Relaxed surfaces of ThCa3Sc7ErO16 (P21)

Miller indices refer to the conventional cell with roughly a = 6.3 Å, b = 11.3 Å, c = 9.6 Å, beta = 90.0°. A slab's termination, or an adsorbate's site, needn't be the most stable one. Unless it was free, the lattice is the bulk crystal's, which may come from another functional.

A (001) slab (12 Ca, 4 Er, 64 O, 28 Sc and 4 Th atoms), relaxed in r2SCAN:
112
Lattice="6.3436 0 0 0 11.2352 0 0 0 34.7865" pbc="T T F"
Ca 2.364 7.355 7.976
Th 0.814 1.852 8.116
O 5.697 3.536 8.421
O 2.226 3.594 8.405
O 2.228 0.406 9.137
O 5.733 0.356 9.078
Er 3.965 10.203 9.243
O 3.832 6.328 9.415
Sc 3.97 4.152 9.474
O 0.857 6.489 9.45
Sc 0.81 10.011 9.625
Sc 0.781 4.486 9.664
O 2.402 8.807 10.012
O 5.534 8.935 10.097
O 0.784 2.4 10.473
Sc 5.461 6.921 10.567
O 3.971 2.487 10.687
Sc 2.362 6.818 10.946
O 5.537 4.83 10.969
Sc 2.406 1.231 11.108
Sc 5.523 1.218 11.092
O 2.325 4.751 11.055
O 3.954 11.02 11.351
O 0.811 10.971 11.472
O 0.783 7.547 12.18
O 3.984 7.508 12.157
Ca 2.396 9.49 12.532
Ca 5.545 9.456 12.48
Ca 0.771 3.892 12.643
Ca 3.967 3.909 12.593
O 5.562 1.933 13.047
O 2.361 1.967 13.074
O 5.56 5.289 13.843
O 2.374 5.357 13.783
Sc 0.795 6.81 14.117
Sc 3.969 6.802 14.127
O 0.787 10.344 14.189
O 3.964 10.377 14.169
Sc 0.787 1.178 14.27
Sc 3.966 1.236 14.342
O 2.385 8.012 14.706
O 5.552 7.973 14.811
O 4.019 3.092 15.28
O 0.743 3.057 15.355
Sc 2.375 9.902 15.598
Sc 5.542 9.948 15.575
Sc 5.54 4.383 15.727
O 2.352 0.785 15.802
O 5.562 0.789 15.811
Er 2.393 4.43 15.793
O 0.737 5.921 16.163
O 4.03 5.922 16.159
O 3.963 9.211 16.913
O 0.788 9.27 16.981
Th 5.564 7.332 17.338
Th 0.771 1.715 17.448
Ca 3.957 1.766 17.411
Ca 2.377 7.384 17.375
O 5.547 3.652 17.806
O 2.372 3.594 17.873
O 2.305 0.304 18.627
O 5.598 0.304 18.624
O 0.773 6.406 18.976
O 3.983 6.403 18.984
Er 3.942 10.047 18.994
Sc 0.795 10.001 19.059
Sc 0.792 4.33 19.212
Sc 3.96 4.285 19.188
O 5.592 8.674 19.431
O 2.316 8.71 19.506
O 0.782 2.355 19.976
O 3.95 2.395 20.08
Sc 2.369 6.854 20.445
Sc 5.548 6.795 20.516
O 5.548 4.726 20.598
O 2.37 4.759 20.617
Sc 2.366 1.184 20.659
Sc 5.54 1.193 20.669
O 0.775 10.906 20.943
O 3.96 10.975 21.004
O 0.773 7.551 21.74
O 3.973 7.585 21.713
Ca 5.564 9.509 22.143
Ca 2.368 9.527 22.193
Ca 0.79 3.838 22.306
Ca 3.938 3.872 22.255
O 2.35 1.89 22.63
O 5.552 1.93 22.607
O 5.523 5.353 23.315
O 2.381 5.403 23.436
Sc 0.812 6.836 23.694
Sc 3.928 6.848 23.678
O 4.01 10.368 23.732
Sc 3.972 1.2 23.84
O 0.798 10.448 23.817
O 2.364 8.105 24.099
Sc 0.874 1.304 24.22
O 5.551 8.017 24.313
O 0.801 3.317 24.689
O 3.933 3.189 24.775
Sc 5.554 10.103 25.123
Sc 5.525 4.394 25.162
O 5.478 0.871 25.336
Sc 2.365 9.769 25.313
O 2.503 0.71 25.372
Er 2.37 4.585 25.543
O 4.107 6.024 25.65
O 0.602 5.973 25.708
O 0.638 9.153 26.366
O 4.109 9.211 26.381
Th 5.521 7.47 26.67
Ca 3.97 1.738 26.81

A (010) slab (6 Ca, 2 Er, 32 O, 14 Sc and 2 Th atoms), relaxed in r2SCAN with the first 24 atoms held:
56
Lattice="6.3436 0 0 -0.0088 9.5746 0 0 0 26.1934" pbc="T T F"
O 2.369 7.975 11.091
O 5.554 7.988 11.097
Sc 5.54 3.106 11.443
Er 2.399 3.169 11.41
Sc 0.792 6.554 11.487
Sc 3.959 6.555 11.532
Ca 0.793 0.027 11.948
Ca 3.973 0.036 11.981
O 2.38 5.237 12.24
O 5.539 5.161 12.18
O 4.021 2.588 12.722
O 0.743 2.706 12.766
O 3.958 7.433 13.428
O 0.776 7.331 13.464
O 2.363 0.393 13.872
O 5.561 0.383 13.898
Th 0.772 4.825 14.114
Ca 3.958 4.796 14.07
Sc 0.784 1.65 14.642
Sc 3.966 1.707 14.618
Sc 2.373 8.019 14.634
Sc 5.533 8.012 14.644
O 2.356 3.188 15.027
O 5.555 3.202 15.024
O 2.385 2.393 8.039
O 5.554 2.511 8.027
Ca 2.38 4.575 8.375
Th 5.554 4.704 8.566
O 0.807 9.154 8.64
O 3.944 9.156 8.637
Sc 0.816 1.605 8.961
Sc 3.95 1.603 8.955
Sc 2.377 7.977 9.047
Sc 5.545 8.068 9.1
O 0.716 6.406 9.293
O 4.039 6.416 9.31
O 0.728 3.674 9.993
O 4.039 3.672 9.991
O 2.373 1.198 10.539
O 5.566 1.253 10.571
O 2.328 6.039 15.436
O 5.574 6.035 15.439
O 0.785 8.489 15.994
O 3.948 8.473 15.999
O 0.783 1.636 16.814
O 3.962 1.623 16.776
Sc 2.364 3.184 17.065
Sc 5.547 3.186 17.062
Er 3.95 6.436 17.176
Sc 0.782 6.553 17.166
O 0.784 4.421 17.305
Ca 2.362 9.471 17.404
Ca 5.541 9.473 17.401
O 3.955 4.288 17.522
O 2.298 7.359 18.097
O 5.605 7.36 18.091

A (011) slab (12 Ca, 4 Er, 64 O, 28 Sc and 4 Th atoms), relaxed in r2SCAN with the first 42 atoms held:
112
Lattice="6.3436 0 0 -0.0088 14.7616 0 0 0 30.0239" pbc="T T F"
Sc 2.373 14.677 12.454
Sc 5.533 14.665 12.455
Sc 0.795 11.824 12.847
Er 3.936 11.809 12.778
O 0.741 6.82 13.289
O 4.029 6.823 13.284
Ca 2.376 8.729 13.265
Th 5.563 8.676 13.271
O 2.363 1.759 13.443
O 5.561 1.733 13.452
O 0.777 13.763 13.686
O 3.955 13.825 13.693
Sc 5.54 5.368 13.932
Er 2.399 5.434 13.958
O 5.592 11.077 14.01
O 2.313 11.187 14.072
O 4.021 4.058 14.367
O 0.743 4.101 14.485
Sc 0.784 1.989 14.899
Sc 3.966 2.043 14.927
O 0.78 9.036 15.097
O 3.979 9.043 15.11
Ca 2.362 13.407 15.533
Ca 5.542 13.437 15.519
O 5.539 6.14 15.974
Sc 2.369 10.315 15.972
Sc 5.551 10.334 16.03
O 2.38 6.143 16.071
O 0.78 0.37 16.195
O 3.966 0.383 16.201
O 2.356 2.693 16.32
O 5.555 2.704 16.328
O 0.774 11.722 16.512
O 3.972 11.735 16.488
Sc 3.959 7.537 16.614
Sc 0.792 7.57 16.585
Ca 3.958 4.464 16.922
Th 0.772 4.45 16.973
O 2.369 8.794 17.409
O 5.554 8.798 17.423
Sc 5.542 1.003 17.539
Sc 2.376 0.969 17.568
O 0.796 2.888 7.989
O 3.959 2.822 8.067
Ca 2.374 7.168 8.465
Ca 5.553 7.163 8.455
Ca 3.945 12.747 8.484
Sc 2.392 3.879 8.711
Sc 5.535 3.88 8.692
O 2.359 14.597 8.84
O 5.545 14.604 8.843
O 0.783 8.744 9.02
O 3.967 8.757 9.001
O 5.584 11.438 9.147
Sc 0.789 1.289 9.234
O 0.778 5.463 9.182
O 3.979 5.451 9.182
O 2.337 11.408 9.217
Sc 3.961 1.149 9.362
Th 0.784 12.939 9.777
Sc 5.539 9.635 10.031
Sc 2.374 9.586 10.107
O 2.339 2.493 10.157
O 5.587 2.506 10.156
O 2.38 7.443 10.901
O 5.555 7.487 10.979
O 0.791 0.399 11.214
Sc 0.8 6.179 11.183
Sc 3.962 6.186 11.184
O 3.962 0.578 11.347
O 2.236 12.709 11.647
O 5.672 12.699 11.642
O 3.998 9.809 11.747
O 0.758 9.921 11.739
O 2.377 4.812 11.835
Ca 0.789 2.929 11.901
Ca 3.972 2.928 11.938
O 5.561 4.813 11.91
O 2.37 13.699 18.099
O 5.547 13.75 18.254
O 0.774 6.541 18.352
O 3.963 6.642 18.414
Sc 0.806 12.422 18.495
Sc 3.94 12.431 18.493
O 5.594 4.088 18.749
O 2.311 4.086 18.757
O 0.779 1.282 18.95
O 3.97 1.255 18.979
Ca 0.788 9.167 19.223
Ca 3.959 9.174 19.164
O 2.372 11.105 19.195
O 5.549 11.091 19.152
Sc 2.366 6.091 19.761
Sc 5.543 6.08 19.764
Sc 0.811 3.286 20.282
Er 3.929 3.302 20.253
Th 5.568 0.144 20.515
Ca 2.379 0.209 20.491
O 2.347 8.016 20.597
O 5.571 8.005 20.59
O 0.754 13.022 20.606
O 4 13.032 20.587
O 0.787 5.254 20.793
O 3.95 5.392 20.827
O 5.6 2.228 21.137
O 2.286 2.322 21.133
Sc 5.542 11.532 21.161
Er 2.383 11.618 21.349
O 4.023 10.206 21.516
O 0.72 10.251 21.639
Sc 3.964 8.287 21.995
Sc 0.775 8.364 22.201

A (101) slab (12 Ca, 4 Er, 64 O, 28 Sc and 4 Th atoms), relaxed in r2SCAN:
112
Lattice="11.2352 0 0 0 11.4903 0 0 0 26.2669" pbc="T T F"
O 10.71 0.714 8.009
O 6.105 6.574 8.101
Ca 1.805 8.852 8.07
Ca 6.935 8.587 8.402
O 4.031 8.706 8.387
O 2.455 10.955 8.363
Ca 9.613 2.5 8.511
O 1.918 3.119 8.578
O 3.23 5.457 8.617
Sc 6.909 5.019 8.907
O 10.433 4.96 9.035
Sc 1.251 5.053 9.01
O 6.395 10.724 8.977
Er 1.285 1.048 9.096
Sc 4.278 10.593 9.053
Sc 9.987 10.689 9.083
Sc 4.444 6.947 9.25
Th 3.94 3.437 9.429
O 0.864 7.139 9.403
Sc 10.035 7.134 9.42
Sc 6.781 1.133 9.467
O 4.703 1.295 9.472
O 8.718 0.518 9.95
O 8.231 6.151 9.966
O 7.744 3.322 10.161
O 9.242 8.988 10.22
O 5.436 5.283 10.374
O 0.104 11.191 10.502
O 10.856 2.567 10.556
O 5.925 8.352 10.563
O 2.437 1.636 10.984
O 1.731 4.808 10.976
O 3.814 10.532 11.047
O 3.331 7.3 11.066
Th 9.596 4.426 11.176
Ca 7.308 10.187 11.255
Sc 1.352 6.989 11.45
Sc 9.998 0.912 11.629
Sc 4.358 0.966 11.597
O 6.453 0.958 11.566
Er 6.847 6.688 11.616
O 10.415 6.703 11.601
O 4.728 3.072 11.853
Sc 1.251 2.924 11.96
Sc 4.408 8.783 11.98
Sc 6.855 2.954 12.051
Sc 9.942 8.73 12.131
O 0.785 8.81 12.203
Ca 1.691 10.949 12.192
Ca 3.807 5.273 12.276
O 8.826 2.311 12.61
O 7.665 4.913 12.72
O 9.296 10.714 12.71
O 8.103 8.005 12.771
O 0.284 1.432 13.056
O 10.912 4.276 13.115
O 5.295 7.215 13.152
O 5.902 10.058 13.211
O 2.486 3.485 13.496
O 2.047 6.577 13.547
O 3.678 0.776 13.557
O 3.208 9.179 13.657
Ca 9.425 6.218 13.991
Ca 7.308 0.542 14.075
O 6.403 2.68 14.064
Sc 4.324 2.76 14.136
Sc 1.238 8.537 14.216
Sc 10.025 2.708 14.287
Sc 6.869 8.566 14.307
O 10.346 8.418 14.413
Sc 4.381 10.579 14.638
Er 1.229 4.802 14.651
O 4.797 4.787 14.666
O 0.836 10.533 14.701
Sc 9.976 10.525 14.67
Sc 6.969 4.502 14.817
Ca 1.69 1.303 15.012
Th 3.979 7.064 15.091
O 9.432 0.958 15.22
O 8.949 4.191 15.201
O 7.349 6.682 15.291
O 8.055 9.854 15.283
O 0.308 3.138 15.704
O 5.238 8.923 15.711
O 5.722 0.299 15.765
O 11.054 6.207 15.893
O 3.625 2.502 16.047
O 2.126 8.168 16.106
O 2.613 5.34 16.301
O 3.101 10.972 16.317
Sc 4.417 4.356 16.847
Th 9.558 8.054 16.838
O 10.32 10.195 16.795
Sc 1.164 10.358 16.8
O 6.481 4.351 16.864
Sc 10.062 4.544 17.017
Sc 4.369 0.802 17.184
Sc 9.896 0.897 17.214
O 4.815 6.531 17.232
Er 6.903 10.442 17.17
O 0.778 0.767 17.289
Sc 6.868 6.437 17.257
Sc 1.292 6.472 17.36
O 8.847 6.034 17.65
O 7.536 8.371 17.689
Ca 3.995 8.99 17.756
O 8.072 0.535 17.904
O 9.648 2.785 17.88
Ca 1.318 2.903 17.865
Ca 7.422 2.638 18.197
O 0.487 4.917 18.166
O 5.093 10.776 18.258
